Relaxed structures from a DFT study of O on S's site in free-standing monolayer MoS2 (2H) under 2% biaxial compression

They can include metastable forms and reference structures, such as a clean host or a free molecule. Learned potentials proposed many of the starting structures, and made any amorphous part.

A slab (Mo36OS71, charge -2), relaxed in r2SCAN+rVV10:
108
Lattice="18.6531 0 0 -9.3265 16.154 0 0 0 19" pbc="T T F"
S 0.001 1.796 7.809
S 3.118 1.817 7.945
S 1.581 4.485 7.947
S 6.222 1.803 8.004
S 9.325 1.794 8.023
S 12.435 1.802 8.006
S 15.536 1.809 7.952
S -1.576 4.489 7.952
S 4.667 4.483 7.98
S 7.767 4.49 8.027
S 10.887 4.488 8.029
S 13.981 4.484 7.988
S -3.114 7.184 8.004
S -0.002 7.185 7.987
S 3.117 7.184 8.004
S 6.221 7.184 8.022
S 9.328 7.18 8.035
S 12.432 7.191 8.016
S -4.672 9.862 8.002
S -1.564 9.875 8.015
S 1.566 9.873 8.017
S 4.668 9.863 8.01
S 7.765 9.869 8.022
S 10.893 9.864 8.019
S 9.324 12.549 8.002
S -6.219 12.562 8.004
S -3.108 12.566 8.01
S 0.002 12.566 8.018
S 3.11 12.573 8.006
S 6.221 12.564 8.005
S -7.771 15.244 7.959
S -4.655 15.244 7.974
S 4.651 15.243 7.967
S 7.77 15.245 7.958
S -1.559 15.259 8.01
S 1.565 15.254 8.008
Mo 3.111 0.012 9.534
Mo 15.534 0 9.537
Mo 0.001 0.071 9.477
Mo -1.492 2.661 9.476
Mo 1.496 2.66 9.474
Mo 0.003 5.36 9.533
Mo 6.192 0 9.578
Mo 4.644 2.699 9.567
Mo 7.765 2.69 9.596
Mo 10.886 2.685 9.597
Mo 14.009 2.694 9.568
Mo 3.118 5.364 9.567
Mo 6.187 5.373 9.596
Mo 9.328 5.386 9.607
Mo 12.458 5.385 9.596
Mo 15.536 5.367 9.567
Mo -4.662 8.078 9.596
Mo -1.554 8.066 9.579
Mo 1.551 8.061 9.578
Mo 4.661 8.073 9.596
Mo 7.775 8.08 9.607
Mo 10.882 8.078 9.607
Mo -6.204 10.769 9.596
Mo -3.135 10.761 9.593
Mo 0.001 10.769 9.59
Mo 3.128 10.773 9.594
Mo 6.205 10.772 9.597
Mo 9.33 10.765 9.596
Mo -4.669 13.469 9.579
Mo -1.553 13.466 9.591
Mo 1.557 13.464 9.591
Mo 4.669 13.475 9.581
Mo 7.78 13.475 9.568
Mo 10.87 13.469 9.568
Mo 0.003 16.147 9.593
Mo 3.136 16.151 9.58
O 0.002 1.798 10.563
S 3.03 1.81 11.112
S 15.623 1.803 11.109
S -1.527 4.418 11.107
S 1.531 4.412 11.109
S -0.002 7.139 11.138
S -7.807 15.32 11.102
S 7.808 15.322 11.105
S 6.191 1.798 11.16
S 9.325 1.79 11.171
S 12.466 1.798 11.161
S 4.635 4.465 11.175
S 7.756 4.484 11.176
S 10.898 4.482 11.175
S 14.013 4.467 11.169
S -3.095 7.16 11.16
S 3.097 7.16 11.16
S 6.21 7.178 11.181
S 9.328 7.18 11.182
S 12.444 7.186 11.186
S -4.668 9.864 11.191
S -1.561 9.862 11.161
S 1.562 9.859 11.16
S 4.664 9.865 11.184
S 7.765 9.882 11.181
S 10.894 9.877 11.184
S -6.23 12.591 11.16
S -3.118 12.575 11.167
S 0.001 12.565 11.164
S 3.119 12.582 11.173
S 6.233 12.592 11.161
S 9.325 12.584 11.155
S -4.694 15.267 11.153
S -1.573 15.263 11.166
S 1.578 15.258 11.17
S 4.69 15.266 11.163

A slab (Mo36OS71), relaxed in rev-vdW-DF2:
108
Lattice="18.6397 0 0 -9.3199 16.1425 0 0 0 19" pbc="T T F"
S 0.002 1.793 7.803
S 3.115 1.804 7.946
S 15.527 1.805 7.944
S -1.566 4.485 7.944
S 1.566 4.485 7.946
S -7.771 15.234 7.947
S 7.773 15.234 7.945
S 6.216 1.798 7.996
S 9.319 1.797 8.009
S 12.424 1.798 7.993
S 4.669 4.489 7.99
S 7.769 4.486 8.013
S 10.87 4.486 8.011
S 13.971 4.49 7.989
S -3.112 7.175 7.994
S 0 7.184 7.977
S 3.111 7.175 7.995
S 6.216 7.176 8.013
S 9.319 7.175 8.019
S 12.422 7.176 8.012
S -4.664 9.864 8.01
S -1.556 9.867 8.002
S 1.555 9.867 8.001
S 4.663 9.863 8.009
S 7.767 9.861 8.013
S 10.872 9.862 8.013
S 9.32 12.545 7.99
S -6.216 12.551 7.997
S -3.107 12.553 8.003
S -0.001 12.555 8.004
S 3.106 12.553 8.001
S 6.216 12.551 7.994
S -4.652 15.241 7.979
S -1.551 15.246 8.002
S 1.55 15.246 8.001
S 4.653 15.241 7.976
Mo 3.093 0.009 9.539
Mo 15.548 0.009 9.536
Mo 0.001 0.065 9.483
Mo -1.497 2.658 9.481
Mo 1.498 2.658 9.483
Mo -0.001 5.365 9.537
Mo 6.205 0.003 9.582
Mo 9.32 0.001 9.594
Mo 12.435 0.003 9.579
Mo 4.644 2.692 9.57
Mo 7.761 2.69 9.597
Mo 10.879 2.69 9.595
Mo 13.997 2.691 9.568
Mo -3.099 5.366 9.568
Mo 3.098 5.366 9.57
Mo 6.209 5.379 9.597
Mo 9.32 5.38 9.606
Mo 12.43 5.379 9.596
Mo -4.658 8.067 9.596
Mo -1.552 8.063 9.581
Mo 1.551 8.063 9.581
Mo 4.657 8.067 9.597
Mo 7.765 8.072 9.607
Mo 10.874 8.072 9.606
Mo -6.216 10.766 9.598
Mo -3.108 10.761 9.595
Mo -0.001 10.759 9.592
Mo 3.108 10.761 9.594
Mo 6.215 10.766 9.597
Mo 9.319 10.766 9.597
Mo -7.776 13.466 9.57
Mo -4.667 13.458 9.583
Mo -1.556 13.453 9.592
Mo 1.555 13.453 9.591
Mo 4.666 13.458 9.579
Mo 7.776 13.467 9.569
O 0.001 1.794 10.579
S 3.032 1.8 11.122
S 15.608 1.798 11.12
S -1.521 4.417 11.12
S 1.519 4.416 11.121
S -7.808 15.309 11.122
S 7.809 15.309 11.121
S 6.187 1.794 11.173
S 9.321 1.793 11.184
S 12.453 1.794 11.17
S 4.639 4.473 11.17
S 7.76 4.48 11.191
S 10.881 4.48 11.189
S 14 4.472 11.168
S -0.001 7.14 11.155
S -3.095 7.151 11.171
S 3.093 7.152 11.172
S 6.206 7.17 11.191
S 9.32 7.174 11.197
S 12.433 7.17 11.19
S -4.66 9.864 11.186
S -1.553 9.854 11.178
S 1.552 9.855 11.177
S 4.659 9.866 11.185
S 7.766 9.873 11.191
S 10.872 9.873 11.191
S -6.227 12.578 11.173
S -3.115 12.561 11.179
S 0 12.555 11.18
S 3.115 12.562 11.177
S 6.226 12.578 11.171
S 9.319 12.579 11.17
S -1.562 15.25 11.178
S -4.689 15.263 11.157
S 1.564 15.25 11.176
S 4.69 15.263 11.153
